Relaxed surfaces of Mg3V2O8 (Cmce)

Miller indices refer to the conventional cell with roughly a = 6.0 Å, b = 11.4 Å, c = 8.3 Å. A slab's termination, or an adsorbate's site, needn't be the most stable one. Unless it was free, the lattice is the bulk crystal's, which may come from another functional.

A (130) slab (24 Mg, 64 O and 16 V atoms), relaxed in r2SCAN+rVV10:
104
Lattice="8.2645 0 0 0 10.667 0 0 0 29.0708" pbc="T T F"
O 0.072 5.418 7.37
O 6.221 7.1 7.446
O 2.205 2.574 8.082
Mg 1.198 4.248 8.297
V 7.365 6.434 8.326
O 0.694 0.338 8.409
O 5.885 9.693 8.911
O 0.194 7.744 8.956
Mg 7.786 9.567 9.025
V 1.238 1.739 9.142
O 3.759 7.944 9.179
O 0.05 3 9.495
Mg 1.996 7.267 9.512
O 2.21 5.316 9.624
O 6.646 5.422 9.641
Mg 6.355 3.511 9.983
V 4.867 8.914 9.977
O 4.243 3.492 10.165
O 2.205 1.388 10.606
O 6.208 1.558 10.582
Mg 4.233 1.45 10.673
O 3.968 10.166 10.771
V 3.186 4.632 10.873
O 8.261 10.319 10.894
O 5.859 8.087 11.193
Mg 2.023 10.069 11.19
O 1.878 8.093 11.335
Mg 6.209 6.151 11.425
O 4.092 5.844 11.6
V 7.303 0.821 11.688
O 0.048 6.134 11.839
O 2.055 3.989 12.099
O 6.279 4.06 12.083
Mg 0.02 4.089 12.233
O 0.038 2.039 12.347
Mg 2.081 1.953 12.626
O 4.158 2.196 12.575
V 1.007 7.316 12.585
O 6.417 0.019 12.914
Mg 6.194 8.696 13.084
O 2.196 10.65 13.068
V 5.169 3.346 13.292
O 0.017 8.474 13.324
O 4.107 8.693 13.463
O 6.181 6.626 13.633
Mg 4.149 6.612 13.703
O 2.122 6.581 13.761
O 4.176 4.537 13.98
O 0.039 4.732 14.143
Mg 2.114 4.515 14.244
V 3.142 9.851 14.236
O 6.048 2.552 14.52
O 1.916 2.526 14.551
Mg 6.247 0.564 14.827
V 7.275 5.895 14.835
O 4.172 0.347 14.928
O 0.043 0.542 15.091
O 6.254 9.165 15.31
Mg 0.017 9.133 15.368
O 2.049 9.119 15.438
O 8.239 7.053 15.608
O 4.149 7.271 15.747
V 1.037 1.733 15.779
O 6.328 5.096 16.003
Mg 2.061 7.05 15.987
O 2.285 5.059 16.157
Mg 6.213 3.125 16.445
O 0.026 2.883 16.496
V 5.14 8.429 16.486
O 4.171 3.04 16.723
Mg 4.152 0.99 16.838
O 2.146 1.019 16.987
O 6.188 1.09 16.972
O 4.18 9.611 17.231
V 3.171 4.257 17.382
O 8.224 9.902 17.471
Mg 2.076 9.595 17.646
O 6.01 7.653 17.736
Mg 6.156 5.677 17.881
O 1.727 7.658 17.877
V 7.318 0.447 18.197
O 4.129 5.427 18.177
O 8.1 5.58 18.3
Mg 0.101 3.628 18.398
O 2.076 3.521 18.488
O 6.338 3.691 18.465
O 0.11 1.587 18.905
Mg 2.223 1.568 19.088
V 0.735 6.832 19.093
O 2.513 10.324 19.43
O 6.342 10.43 19.447
O 4.183 2.078 19.576
Mg 6.128 8.478 19.559
V 5.371 3.34 19.929
O 7.891 7.802 19.891
Mg 3.653 6.179 20.046
O 4.326 8.002 20.114
O 1.752 6.053 20.16
O 4.827 4.741 20.661
V 3.233 9.312 20.745
Mg 5.33 0.831 20.773
O 6.337 2.505 20.989
O 2.089 8.645 21.625
O 4.204 10.328 21.701

A (131) slab (24 Mg, 64 O and 16 V atoms), relaxed in r2SCAN+rVV10:
104
Lattice="10.2188 0 0 4.9166 9.2558 0 0 0 28.1086" pbc="T T F"
O 8.362 7.022 7.364
O 5.202 2.996 8.064
O 5.435 6.524 8.109
O 10.841 6.632 8.346
Mg 4.811 4.827 8.606
V 9.174 6.762 8.706
O 6.22 9.024 8.829
O 7.573 2.215 9.19
O 2.381 2.499 9.336
V 5.373 7.691 9.298
Mg 12.412 6.773 9.369
O 13.851 8.116 9.449
V 5.902 2.599 9.503
O 3.103 5.08 9.48
O 8.497 5.294 9.548
Mg 2.94 0.549 9.577
O 8.99 8.191 9.761
Mg 9.129 3.482 9.872
Mg 8.479 0.63 9.969
O 4.861 1.403 10.278
V 2.29 3.797 10.328
O 5.768 4.124 10.35
O 9.986 1.695 10.476
O 10.893 4.248 10.646
O 6.042 7.034 10.789
Mg 10.437 8.809 10.938
Mg 7.327 5.505 11.113
O 11.646 7.261 11.143
O 2.232 0.836 11.5
O 7.22 0.815 11.48
O 8.189 3.526 11.783
V 10.856 1.273 11.899
O 3.151 3.482 11.866
Mg 3.958 1.605 12.274
O 3.744 6.324 12.282
O 8.9 6.386 12.325
V 7.283 2.18 12.509
Mg 4.762 4.484 12.508
Mg 9.856 4.486 12.532
V 12.363 6.764 12.624
O 14.956 9.179 12.589
Mg 5.535 7.345 12.722
O 9.582 9.014 12.683
O 5.68 2.653 12.771
O 10.816 2.647 12.897
O 6.401 5.451 13.146
O 11.485 5.402 13.332
V 8.854 7.667 13.434
O 7.234 8.069 13.71
O 12.324 8.067 13.7
Mg 2.205 3.54 13.79
O 7.995 1.677 13.963
O 3.22 1.819 14.146
Mg 13.927 9.213 14.318
O 3.807 4.685 14.409
O 8.898 4.684 14.399
V 7.277 5.085 14.675
O 4.646 7.351 14.777
O 9.731 7.302 14.962
O 10.618 0.85 15.212
O 5.535 0.844 15.338
O 6.549 3.739 15.425
Mg 10.597 5.407 15.387
O 11.394 3.574 15.52
V 3.768 5.989 15.484
V 3.932 1.317 15.6
Mg 6.275 8.266 15.577
Mg 11.37 8.268 15.6
Mg 7.257 1.892 15.835
O 7.232 6.367 15.784
O 12.387 6.428 15.826
O 8.064 0.015 16.243
V 10.578 2.224 16.21
O 7.943 9.227 16.326
O 3.995 2.682 16.629
O 8.983 2.661 16.609
O 4.485 5.492 16.966
Mg 8.804 7.247 16.995
Mg 5.694 3.943 17.171
O 10.09 5.719 17.319
O 5.238 8.504 17.463
O 1.229 1.802 17.632
O 6.354 2.094 17.831
O 10.363 8.629 17.759
V 13.841 8.956 17.78
Mg 2.736 2.866 18.14
Mg 2.086 0.015 18.237
O 7.141 4.561 18.347
Mg 8.275 2.948 18.531
V 5.313 0.898 18.605
O 7.634 7.458 18.56
O 13.029 7.672 18.629
O 12.499 4.637 18.66
Mg 3.719 5.98 18.74
O 8.834 0.998 18.773
V 10.759 5.062 18.811
O 3.642 1.282 18.919
O 9.912 3.728 19.279
V 6.957 5.991 19.402
Mg 11.32 7.926 19.502
O 5.29 6.12 19.762
O 6.013 0.501 20.044
O 10.697 6.229 20
O 7.769 5.73 20.745

A (110) slab (12 Mg, 32 O and 8 V atoms), relaxed in r2SCAN+rVV10:
52
Lattice="6.4452 0 0 0 8.2645 0 0 0 26.2327" pbc="T T F"
O 0.116 3.86 7.18
O 4.746 2.056 7.931
V 6.061 3.008 8.425
O 2.651 4.386 8.494
Mg 2.999 2.492 8.611
O 1.063 1.891 9.011
O 0.802 6.372 9.176
Mg 0.685 0.018 9.37
O 5.47 4.114 9.681
V 2.034 5.246 9.759
Mg 5.296 6.094 9.761
O 5.235 8.185 9.911
O 3.385 6.102 10.42
O 3.373 1.861 10.49
O 1.407 4.149 10.928
V 4.647 0.952 11.147
Mg 1.512 2.102 11.148
O 1.252 0.025 11.281
Mg 5.895 4.101 11.705
O 5.91 2.055 11.755
O 5.872 6.156 11.816
O 4.059 0.004 12.41
Mg 3.821 6.184 12.383
O 3.95 4.102 12.53
V 0.648 7.264 12.494
O 1.963 2.255 13.103
O 1.961 6.387 13.13
V 3.276 3.132 13.739
O 6.419 8.234 13.703
Mg 0.103 2.052 13.85
O 6.31 4.136 13.823
O 4.497 2.024 14.416
O 4.458 6.188 14.478
Mg 4.474 8.233 14.528
O 2.672 4.158 14.951
V 5.722 5.084 15.086
Mg 2.412 6.234 15.084
O 2.517 0.016 15.305
O 0.551 5.993 15.743
O 0.538 1.97 15.813
O 5.134 4.053 16.322
V 1.889 1.114 16.474
Mg 5.073 1.961 16.472
O 4.899 8.246 16.552
Mg 3.239 4.151 16.863
O 3.122 2.239 17.057
O 2.86 6.023 17.222
Mg 0.925 6.624 17.622
O 1.273 0.254 17.738
V 4.308 7.141 17.807
O 5.623 6.189 18.302
O 3.808 7.993 19.053

A (120) slab (30 Mg, 80 O and 20 V atoms), relaxed in r2SCAN+rVV10 with the first 48 atoms held:
130
Lattice="8.2645 0 0 0 16.5689 0 0 0 24.9477" pbc="T T F"
O 8.255 4.871 11.298
O 4.141 13.155 11.298
O 0.009 0.62 11.413
Mg 6.198 0.847 11.351
O 6.382 2.85 11.423
Mg 0 6.976 11.44
O 6.231 6.998 11.416
O 4.123 8.904 11.413
Mg 6.198 9.131 11.351
O 6.015 11.135 11.423
Mg 4.132 15.261 11.44
O 6.166 15.283 11.416
O 2.249 2.818 11.457
Mg 2.066 4.821 11.529
O 4.141 5.048 11.467
O 2.033 6.954 11.463
O 1.883 11.102 11.457
Mg 2.066 13.105 11.529
O 8.255 13.333 11.467
O 2.099 15.238 11.463
O 4.123 0.797 11.581
O 0.009 9.081 11.581
V 5.123 6.031 12.436
V 7.274 14.316 12.436
V 3.141 1.817 12.512
V 0.991 10.101 12.512
Mg 6.198 3.027 13.419
O 4.141 7.051 13.366
Mg 6.198 11.311 13.419
O 8.255 15.335 13.366
O 2.033 0.85 13.531
Mg 0 0.872 13.508
O 6.231 0.894 13.485
O 4.123 2.8 13.481
O 1.883 4.998 13.525
O 6.015 5.03 13.491
O 8.255 7.228 13.535
O 2.099 9.134 13.531
Mg 4.132 9.156 13.508
O 6.166 9.178 13.485
O 0.009 11.084 13.481
O 2.249 13.282 13.525
O 6.382 13.315 13.491
O 4.141 15.513 13.535
O 0.009 2.977 13.65
Mg 2.066 7.001 13.597
O 4.123 11.262 13.65
Mg 2.066 15.285 13.597
O 7.945 8.946 7.03
O 4.058 0.788 7.122
O 6.106 2.443 7.112
O 0.493 4.712 7.11
O 3.555 12.586 7.284
O 1.953 14.699 7.344
O 2.218 6.698 7.445
O 6.096 10.897 7.41
Mg 7.278 3.731 7.688
Mg 1.164 8.274 7.935
Mg 2.839 16.245 8
V 5.043 1.65 8.14
V 7.16 9.977 8.15
V 1.255 5.648 8.27
V 2.933 13.68 8.259
O 0.185 10.958 8.918
O 4.03 2.808 8.987
O 0.127 6.715 9.117
O 4.03 14.953 9.058
O 6.261 4.804 9.228
O 5.869 0.607 9.284
O 8.244 2.979 9.337
Mg 6.272 6.978 9.315
Mg 6.059 15.13 9.294
O 1.833 0.643 9.351
O 2.214 4.685 9.414
O 2.293 8.905 9.385
O 6.416 8.889 9.383
Mg 8.149 12.858 9.449
O 6.22 13.144 9.395
Mg 2.059 2.603 9.505
Mg 4.23 4.735 9.495
O 4.201 6.865 9.504
Mg 2.132 10.925 9.461
O 4.101 11.169 9.497
O 1.869 12.931 9.499
O 8.199 15.217 9.51
V 5.12 12.136 10.346
V 7.275 3.865 10.405
V 3.191 7.895 10.437
V 0.95 16.177 10.436
V 7.323 8.237 14.511
V 3.143 12.267 14.543
V 5.082 16.525 14.512
V 0.988 3.996 14.602
O 4.067 0.916 15.438
O 6.002 3.201 15.449
O 0.069 9.267 15.443
Mg 6.191 13.529 15.443
Mg 4.017 3.274 15.499
O 8.233 4.963 15.45
Mg 6.264 5.208 15.487
Mg 0.098 11.398 15.453
O 6.346 11.448 15.534
O 2.088 2.988 15.553
O 2.284 7.243 15.565
O 6.425 7.227 15.563
Mg 2.139 9.154 15.633
O 4.112 13.154 15.611
O 5.966 15.489 15.597
Mg 1.927 1.003 15.654
O 2.129 11.329 15.72
O 1.737 15.526 15.663
O 4.259 9.417 15.83
O 8.162 1.179 15.89
O 4.317 5.174 16.03
O 8.162 13.324 15.961
V 7.065 2.453 16.688
V 5.387 10.484 16.677
V 3.028 6.156 16.798
V 0.911 14.482 16.808
Mg 6.971 16.456 16.948
Mg 5.296 7.858 17.013
Mg 3.146 12.401 17.26
O 1.964 5.235 17.537
O 6.35 9.435 17.502
O 6.085 1.433 17.604
O 7.687 3.546 17.663
O 4.625 11.42 17.838
O 1.974 13.689 17.836
O 8.19 15.344 17.826
O 3.813 7.186 17.918
